Relaxed structures from a DFT study of Mn on Ir's site at the 1/2⟨110⟩ edge dislocation in Ir (Fm-3m)

They can include metastable forms and reference structures, such as a clean host or a free molecule. Learned potentials proposed many of the starting structures, and made any amorphous part.

The defect in the perfect supercell (Ir287Mn, net moment 1.8 μB), relaxed in PBEsol with the first 48 atoms held:
288
Lattice="21.6691 0 0 10.8345 19.9043 0 0 0 9.383" pbc="T T T"
Ir 5.417 6.635 0
Ir 8.126 6.635 0
Ir 10.835 6.635 0
Ir 13.543 6.635 0
Ir 9.48 2.212 0.782
Ir 17.606 8.846 0.782
Ir 20.315 8.846 0.782
Ir 23.023 8.846 0.782
Ir 20.315 15.481 0.782
Ir 8.126 4.423 1.564
Ir 10.835 4.423 1.564
Ir 18.96 11.058 1.564
Ir 21.669 11.058 1.564
Ir 9.48 0 2.346
Ir 6.772 6.635 2.346
Ir 9.48 6.635 2.346
Ir 12.189 6.635 2.346
Ir 20.315 13.27 2.346
Ir 16.252 8.846 3.128
Ir 18.96 8.846 3.128
Ir 21.669 8.846 3.128
Ir 24.378 8.846 3.128
Ir 9.48 4.423 3.91
Ir 20.315 11.058 3.91
Ir 5.417 6.635 4.692
Ir 8.126 6.635 4.692
Ir 10.835 6.635 4.692
Ir 13.543 6.635 4.692
Ir 9.48 2.212 5.473
Ir 17.606 8.846 5.473
Ir 20.315 8.846 5.473
Ir 23.023 8.846 5.473
Ir 20.315 15.481 5.473
Ir 8.126 4.423 6.255
Ir 10.835 4.423 6.255
Ir 18.96 11.058 6.255
Ir 21.669 11.058 6.255
Ir 9.48 0 7.037
Ir 6.772 6.635 7.037
Ir 9.48 6.635 7.037
Ir 12.189 6.635 7.037
Ir 20.315 13.27 7.037
Ir 16.252 8.846 7.819
Ir 18.96 8.846 7.819
Ir 21.669 8.846 7.819
Ir 24.378 8.846 7.819
Ir 9.48 4.423 8.601
Ir 20.315 11.058 8.601
Ir 5.416 0 0
Ir 8.125 0 0
Ir 10.835 -0.001 0
Ir 13.544 0.001 0
Ir 16.252 6.634 0
Ir 18.961 6.634 0.001
Ir 21.669 6.634 0.001
Ir 24.377 6.634 0
Ir 8.128 13.274 -0.001
Ir 10.832 13.274 -0.001
Ir 16.251 13.27 0
Ir 18.96 13.27 0
Ir 21.669 13.27 0
Ir 24.378 13.27 0
Ir 13.538 19.902 0.001
Ir 27.091 19.902 0.001
Ir 1.354 2.212 0.782
Ir 4.063 2.211 0.782
Ir 6.771 2.211 0.782
Ir 12.189 2.211 0.782
Ir 14.898 2.211 0.782
Ir 17.606 2.212 0.782
Ir 20.315 2.207 0.78
Ir 6.772 8.846 0.782
Ir 9.48 8.847 0.781
Ir 12.189 8.847 0.782
Ir 14.897 8.846 0.782
Ir 25.732 8.846 0.782
Ir 9.48 15.503 0.768
Ir 12.183 15.485 0.778
Ir 14.894 15.483 0.781
Ir 17.605 15.481 0.782
Ir 23.024 15.481 0.782
Ir 25.736 15.483 0.781
Ir 28.447 15.485 0.779
Ir 10.821 17.693 1.542
Ir 29.808 17.693 1.542
Ir 2.706 4.419 1.563
Ir 5.417 4.423 1.564
Ir 13.544 4.423 1.564
Ir 16.254 4.419 1.563
Ir 18.961 4.422 1.564
Ir 21.668 4.422 1.564
Ir 8.126 11.059 1.563
Ir 10.835 11.059 1.563
Ir 13.542 11.059 1.563
Ir 16.251 11.058 1.564
Ir 24.378 11.058 1.564
Ir 27.087 11.059 1.563
Ir 13.536 17.694 1.564
Ir 16.25 17.692 1.565
Ir 18.96 17.693 1.564
Ir 21.669 17.693 1.564
Ir 24.379 17.693 1.565
Ir 27.093 17.694 1.565
Ir 4.06 -0.001 2.345
Ir 6.771 0 2.346
Ir 12.189 0 2.346
Ir 14.901 -0.001 2.345
Ir 17.609 -0.002 2.342
Ir 4.062 6.633 2.346
Ir 14.898 6.633 2.346
Ir 17.606 6.634 2.346
Ir 20.315 6.633 2.348
Ir 23.023 6.634 2.346
Ir 9.48 13.27 2.347
Ir 12.187 13.273 2.345
Ir 14.897 13.271 2.345
Ir 17.606 13.27 2.346
Ir 23.024 13.27 2.345
Ir 25.733 13.27 2.345
Ir 28.443 13.272 2.345
Ir 12.186 19.902 2.343
Ir 31.149 19.898 2.343
Ir 2.708 2.21 3.129
Ir 5.417 2.211 3.128
Ir 8.126 2.212 3.128
Ir 10.835 2.212 3.128
Ir 13.544 2.211 3.128
Ir 16.252 2.21 3.129
Ir 18.961 2.208 3.125
Ir 21.669 2.209 3.125
Ir 5.418 8.847 3.127
Ir 8.126 8.847 3.127
Ir 10.834 8.847 3.127
Ir 13.543 8.847 3.127
Ir 10.832 15.486 3.127
Ir 13.54 15.482 3.126
Ir 16.251 15.482 3.127
Ir 18.96 15.481 3.127
Ir 21.669 15.481 3.127
Ir 24.379 15.481 3.127
Ir 27.089 15.483 3.126
Ir 29.798 15.485 3.127
Ir 4.062 4.422 3.91
Ir 6.771 4.423 3.91
Ir 12.189 4.423 3.91
Ir 14.898 4.422 3.91
Ir 17.607 4.422 3.91
Ir 20.315 4.419 3.912
Ir 23.023 4.422 3.91
Ir 6.772 11.059 3.909
Ir 9.48 11.062 3.907
Ir 12.188 11.059 3.909
Ir 14.897 11.059 3.909
Ir 17.606 11.058 3.909
Ir 23.024 11.058 3.909
Ir 25.733 11.059 3.909
Ir 12.189 17.693 3.91
Ir 14.897 17.693 3.91
Ir 17.606 17.693 3.909
Ir 20.315 17.693 3.91
Ir 23.023 17.692 3.91
Ir 25.732 17.692 3.909
Ir 28.44 17.693 3.909
Ir 31.149 17.693 3.91
Ir 2.706 -0.002 4.693
Ir 5.416 0 4.692
Ir 8.126 0 4.692
Ir 10.835 0 4.692
Ir 13.544 -0.001 4.692
Ir 16.255 -0.002 4.693
Ir 16.252 6.634 4.692
Ir 18.961 6.634 4.692
Ir 21.669 6.634 4.692
Ir 24.377 6.634 4.692
Ir 8.126 13.272 4.694
Ir 10.834 13.273 4.694
Ir 13.543 13.271 4.69
Ir 16.251 13.27 4.691
Ir 18.96 13.27 4.691
Ir 21.669 13.27 4.691
Ir 24.378 13.27 4.691
Ir 27.087 13.271 4.69
Ir 10.832 19.9 4.692
Ir 29.798 19.9 4.692
Ir 1.352 2.209 5.475
Ir 4.062 2.211 5.474
Ir 6.771 2.211 5.474
Ir 12.189 2.211 5.474
Ir 14.898 2.21 5.474
Ir 17.608 2.208 5.474
Ir 20.315 2.211 5.472
Ir 6.772 8.847 5.473
Ir 9.48 8.848 5.472
Ir 12.189 8.847 5.473
Ir 14.897 8.848 5.473
Ir 25.733 8.848 5.474
Ir 9.481 15.487 5.476
Ir 12.186 15.483 5.477
Ir 14.895 15.482 5.475
Ir 17.606 15.481 5.473
Ir 23.024 15.481 5.473
Ir 25.735 15.482 5.474
Ir 28.444 15.483 5.476
Ir 2.708 4.422 6.256
Ir 5.417 4.423 6.255
Ir 13.544 4.423 6.255
Ir 16.253 4.422 6.256
Ir 18.96 4.422 6.256
Ir 21.669 4.422 6.256
Ir 8.127 11.059 6.255
Ir 10.834 11.059 6.255
Ir 13.541 11.062 6.256
Ir 16.252 11.058 6.256
Ir 24.378 11.058 6.255
Ir 27.089 11.062 6.256
Ir 10.821 17.692 6.277
Ir 13.537 17.692 6.254
Ir 16.251 17.693 6.254
Ir 18.96 17.693 6.255
Ir 21.67 17.693 6.255
Ir 24.379 17.693 6.254
Ir 27.094 17.691 6.255
Ir 29.809 17.692 6.277
Ir 4.059 -0.002 7.039
Ir 6.771 0 7.037
Ir 12.189 0 7.037
Ir 4.063 6.635 7.037
Ir 14.898 6.635 7.037
Ir 17.606 6.635 7.037
Ir 20.315 6.634 7.038
Ir 23.023 6.635 7.038
Ir 9.48 13.274 7.039
Ir 12.189 13.269 7.037
Ir 14.897 13.271 7.037
Ir 17.606 13.27 7.037
Ir 23.024 13.27 7.037
Ir 25.732 13.27 7.037
Ir 28.441 13.269 7.037
Ir 12.182 19.9 7.04
Ir 25.736 19.902 7.039
Ir 28.447 19.9 7.041
Ir 31.149 19.883 7.051
Ir 2.706 2.209 7.82
Ir 5.416 2.211 7.819
Ir 8.126 2.211 7.819
Ir 10.834 2.211 7.819
Ir 13.544 2.211 7.819
Ir 16.255 2.209 7.82
Ir 18.963 2.207 7.82
Ir 21.667 2.207 7.82
Ir 5.418 8.847 7.819
Ir 8.126 8.847 7.818
Ir 10.834 8.847 7.819
Ir 13.543 8.847 7.819
Ir 10.822 15.502 7.826
Ir 13.538 15.484 7.819
Ir 16.25 15.481 7.819
Ir 18.96 15.482 7.819
Ir 21.669 15.481 7.819
Ir 24.379 15.481 7.819
Ir 27.092 15.484 7.819
Ir 29.808 15.501 7.825
Ir 4.063 4.423 8.601
Ir 6.771 4.423 8.601
Ir 12.189 4.423 8.601
Ir 14.898 4.423 8.601
Ir 17.607 4.423 8.601
Ir 20.315 4.419 8.601
Ir 23.023 4.423 8.601
Ir 6.772 11.058 8.601
Ir 9.48 11.062 8.601
Ir 12.188 11.058 8.601
Ir 14.897 11.059 8.601
Ir 17.606 11.058 8.601
Ir 23.024 11.058 8.601
Ir 25.732 11.059 8.601
Ir 12.161 17.692 8.601
Ir 14.896 17.693 8.6
Ir 17.601 17.693 8.601
Ir 20.315 17.693 8.601
Ir 23.029 17.693 8.601
Ir 25.734 17.692 8.602
Ir 28.468 17.693 8.601
Mn 31.149 17.692 8.601
Ir 13.54 13.272 9.382
Ir 27.089 13.272 9.382
Ir 10.822 19.884 9.377
Ir 29.808 19.884 9.376
